Relaxed surfaces of ThRu2B2 (Fddd)

Miller indices refer to the conventional cell with roughly a = 6.5 Å, b = 9.2 Å, c = 10.1 Å. A slab's termination, or an adsorbate's site, needn't be the most stable one. Unless it was free, the lattice is the bulk crystal's, which may come from another functional.

A (110) slab (16 B, 16 Ru and 8 Th atoms), relaxed in RPBE:
40
Lattice="5.6125 0 0 0 10.148 0 0 0 25.568" pbc="T T F"
B 1.913 1.407 8.171
B 4.719 8.741 8.171
Ru 3.355 0.104 8.814
Ru 0.537 2.759 8.837
Th 3.458 3.69 8.808
Th 0.651 6.458 8.808
Ru 3.343 7.389 8.837
Ru 0.548 10.044 8.814
B 4.822 1.267 9.76
B 2.016 8.881 9.76
B 1.096 3.813 10.486
B 3.902 6.334 10.486
Th 2.399 1.242 11.382
Ru 2.597 4.931 11.414
Ru 5.403 5.217 11.414
Th 5.205 8.906 11.382
Ru 5.226 2.458 11.462
Ru 2.419 7.69 11.462
B 3.989 3.85 12.492
B 1.183 6.298 12.492
B 0.048 1.224 13.076
B 2.855 8.924 13.076
Ru 4.424 2.616 14.106
Ru 1.618 7.532 14.106
Ru 1.441 0.143 14.154
Th 1.638 3.832 14.186
Th 4.445 6.316 14.186
Ru 4.247 10.005 14.154
B 2.942 1.26 15.082
B 0.136 8.887 15.082
B 4.828 3.807 15.808
B 2.022 6.341 15.808
Ru 3.5 2.315 16.731
Ru 0.694 7.833 16.731
Th 0.58 1.384 16.76
Ru 0.683 4.97 16.754
Ru 3.489 5.178 16.754
Th 3.386 8.764 16.76
B 2.124 3.667 17.397
B 4.931 6.481 17.397

A (110) slab with H added as an adsorbate (32 B, 1 H, 32 Ru and 16 Th atoms), relaxed in RPBE with the first 40 atoms held:
81
Lattice="-11.225 0 0 -5.6125 -10.148 0 0 0 25.568" pbc="T T F"
B -14.924 -8.741 6.921
B -9.312 -8.741 6.921
B -6.506 -1.407 6.921
B -0.893 -1.407 6.921
Ru -13.483 -10.044 7.564
Ru -7.87 -10.044 7.564
Ru -10.688 -7.389 7.587
Ru -5.076 -7.389 7.587
Th -13.38 -6.458 7.558
Th -7.767 -6.458 7.558
Th -10.574 -3.69 7.558
Th -4.961 -3.69 7.558
Ru -7.882 -2.759 7.587
Ru -2.269 -2.759 7.587
Ru -10.677 -0.104 7.564
Ru -5.064 -0.104 7.564
B -12.015 -8.881 8.51
B -6.403 -8.881 8.51
B -9.209 -1.267 8.51
B -3.597 -1.267 8.51
B -10.129 -6.334 9.236
B -4.517 -6.334 9.236
B -12.936 -3.813 9.236
B -7.323 -3.813 9.236
Th -14.438 -8.906 10.132
Th -8.826 -8.906 10.132
Th -11.632 -1.242 10.132
Th -6.02 -1.242 10.132
Ru -11.612 -7.69 10.212
Ru -5.999 -7.69 10.212
Ru -8.628 -5.217 10.164
Ru -3.016 -5.217 10.164
Ru -11.435 -4.931 10.164
Ru -5.822 -4.931 10.164
Ru -8.806 -2.458 10.212
Ru -3.193 -2.458 10.212
B -12.848 -6.298 11.242
B -7.236 -6.298 11.242
B -10.042 -3.85 11.242
B -4.43 -3.85 11.242
B -11.162 -8.914 11.832
B -5.558 -8.918 11.825
B -8.371 -1.221 11.825
B -2.756 -1.23 11.833
Ru -15.385 -10 12.891
Ru -9.775 -10.008 12.902
Ru -12.415 -7.529 12.859
Ru -6.804 -7.531 12.857
Th -9.592 -6.314 12.924
Th -3.979 -6.31 12.925
Th -12.381 -3.833 12.931
Th -6.801 -3.836 12.913
Ru -9.607 -2.616 12.858
Ru -4.002 -2.619 12.869
Ru -6.968 -0.137 12.895
Ru -1.354 -0.143 12.901
B -13.895 -8.885 13.835
B -8.278 -8.889 13.834
B -11.067 -1.252 13.835
B -5.47 -1.278 13.8
B -12.019 -6.331 14.558
B -6.406 -6.328 14.553
B -9.22 -3.817 14.557
B -3.557 -3.777 14.567
Th -10.65 -8.733 15.505
Th -5.031 -8.728 15.513
Ru -13.352 -7.82 15.485
Ru -7.727 -7.828 15.484
Ru -10.551 -5.189 15.516
Ru -4.926 -5.145 15.472
Ru -13.352 -4.961 15.512
Ru -7.744 -4.966 15.509
Ru -10.547 -2.339 15.48
Ru -4.959 -2.267 15.519
Th -7.84 -1.343 15.464
Th -2.148 -1.347 15.492
B -14.724 -6.454 16.145
B -6.298 -3.674 16.119
B -9.102 -6.475 16.165
B -11.91 -3.679 16.185
H -5.339 -0.923 16.578

A (110) slab with N added as an adsorbate (32 B, 1 N, 32 Ru and 16 Th atoms), relaxed in RPBE with the first 40 atoms held:
81
Lattice="-11.225 0 0 -5.6125 -10.148 0 0 0 25.568" pbc="T T F"
B -14.924 -8.741 6.921
B -9.312 -8.741 6.921
B -6.506 -1.407 6.921
B -0.893 -1.407 6.921
Ru -13.483 -10.044 7.564
Ru -7.87 -10.044 7.564
Ru -10.688 -7.389 7.587
Ru -5.076 -7.389 7.587
Th -13.38 -6.458 7.558
Th -7.767 -6.458 7.558
Th -10.574 -3.69 7.558
Th -4.961 -3.69 7.558
Ru -7.882 -2.759 7.587
Ru -2.269 -2.759 7.587
Ru -10.677 -0.104 7.564
Ru -5.064 -0.104 7.564
B -12.015 -8.881 8.51
B -6.403 -8.881 8.51
B -9.209 -1.267 8.51
B -3.597 -1.267 8.51
B -10.129 -6.334 9.236
B -4.517 -6.334 9.236
B -12.936 -3.813 9.236
B -7.323 -3.813 9.236
Th -14.438 -8.906 10.132
Th -8.826 -8.906 10.132
Th -11.632 -1.242 10.132
Th -6.02 -1.242 10.132
Ru -11.612 -7.69 10.212
Ru -5.999 -7.69 10.212
Ru -8.628 -5.217 10.164
Ru -3.016 -5.217 10.164
Ru -11.435 -4.931 10.164
Ru -5.822 -4.931 10.164
Ru -8.806 -2.458 10.212
Ru -3.193 -2.458 10.212
B -12.848 -6.298 11.242
B -7.236 -6.298 11.242
B -10.042 -3.85 11.242
B -4.43 -3.85 11.242
B -11.161 -8.931 11.821
B -5.533 -8.901 11.845
B -8.381 -1.202 11.814
B -2.738 -1.242 11.843
Ru -9.599 -2.606 12.841
Ru -15.355 -9.994 12.916
Ru -9.759 -10.026 12.877
Ru -12.413 -7.531 12.856
Ru -6.794 -7.519 12.871
Th -9.645 -6.303 12.887
Th -6.78 -3.871 12.931
Th -12.418 -3.776 12.946
Ru -3.999 -2.636 12.869
Ru -6.941 -0.153 12.87
Ru -1.322 -0.123 12.861
Th -3.947 -6.339 12.98
B -8.302 -8.821 13.723
B -5.467 -1.281 13.825
B -11.075 -1.247 13.817
B -13.824 -8.919 13.872
B -12.078 -6.264 14.525
B -9.212 -3.808 14.524
B -6.37 -6.426 14.607
B -3.613 -3.817 14.569
Th -10.709 -8.751 15.431
Ru -7.818 -7.873 15.474
Ru -13.297 -7.778 15.495
Ru -4.955 -5.217 15.528
Ru -10.595 -5.134 15.484
Ru -7.783 -5.029 15.451
Ru -4.978 -2.369 15.477
Ru -10.482 -2.309 15.458
Th -7.762 -1.439 15.506
Ru -13.388 -4.921 15.557
Th -16.133 -8.913 15.659
Th -2.127 -1.193 15.662
B -9.191 -6.492 16.013
B -6.33 -3.745 16.129
B -11.906 -3.617 16.147
B -14.699 -6.462 16.227
N -6.971 -9.405 16.458

A (110) slab with N added as an adsorbate (32 B, 1 N, 32 Ru and 16 Th atoms), relaxed in RPBE with the first 40 atoms held:
81
Lattice="-11.225 0 0 -5.6125 -10.148 0 0 0 25.568" pbc="T T F"
B -14.924 -8.741 6.921
B -9.312 -8.741 6.921
B -6.506 -1.407 6.921
B -0.893 -1.407 6.921
Ru -13.483 -10.044 7.564
Ru -7.87 -10.044 7.564
Ru -10.688 -7.389 7.587
Ru -5.076 -7.389 7.587
Th -13.38 -6.458 7.558
Th -7.767 -6.458 7.558
Th -10.574 -3.69 7.558
Th -4.961 -3.69 7.558
Ru -7.882 -2.759 7.587
Ru -2.269 -2.759 7.587
Ru -10.677 -0.104 7.564
Ru -5.064 -0.104 7.564
B -12.015 -8.881 8.51
B -6.403 -8.881 8.51
B -9.209 -1.267 8.51
B -3.597 -1.267 8.51
B -10.129 -6.334 9.236
B -4.517 -6.334 9.236
B -12.936 -3.813 9.236
B -7.323 -3.813 9.236
Th -14.438 -8.906 10.132
Th -8.826 -8.906 10.132
Th -11.632 -1.242 10.132
Th -6.02 -1.242 10.132
Ru -11.612 -7.69 10.212
Ru -5.999 -7.69 10.212
Ru -8.628 -5.217 10.164
Ru -3.016 -5.217 10.164
Ru -11.435 -4.931 10.164
Ru -5.822 -4.931 10.164
Ru -8.806 -2.458 10.212
Ru -3.193 -2.458 10.212
B -12.848 -6.298 11.242
B -7.236 -6.298 11.242
B -10.042 -3.85 11.242
B -4.43 -3.85 11.242
B -5.6 -8.96 11.818
B -11.175 -8.93 11.818
B -8.367 -1.228 11.821
B -2.748 -1.232 11.833
Ru -6.811 -7.555 12.848
Ru -15.399 -10.014 12.89
Ru -9.791 -10.015 12.894
Ru -12.404 -7.529 12.852
Th -9.588 -6.305 12.941
Th -3.977 -6.302 12.919
Th -6.793 -3.827 12.927
Ru -9.596 -2.628 12.851
Ru -3.989 -2.62 12.859
Ru -1.362 -0.171 12.93
Ru -6.981 -0.141 12.889
Th -12.386 -3.808 12.971
B -13.903 -8.88 13.789
B -8.297 -8.907 13.811
B -5.49 -1.275 13.812
B -11.071 -1.262 13.88
B -6.405 -6.369 14.541
B -12.016 -6.326 14.554
B -9.22 -3.83 14.566
B -3.588 -3.79 14.578
Th -10.673 -8.752 15.503
Th -5.021 -8.732 15.493
Ru -13.351 -7.865 15.47
Ru -7.744 -7.887 15.476
Ru -10.564 -5.192 15.544
Ru -4.944 -5.206 15.487
Ru -13.369 -5.008 15.497
Ru -7.746 -5.025 15.49
Ru -4.978 -2.351 15.462
Ru -10.411 -2.306 15.485
Th -7.856 -1.4 15.53
Th -2.27 -1.376 15.744
B -14.711 -6.481 16.147
B -9.114 -6.503 16.13
B -6.33 -3.709 16.138
B -11.987 -3.693 16.397
N -11.985 -2.429 16.987
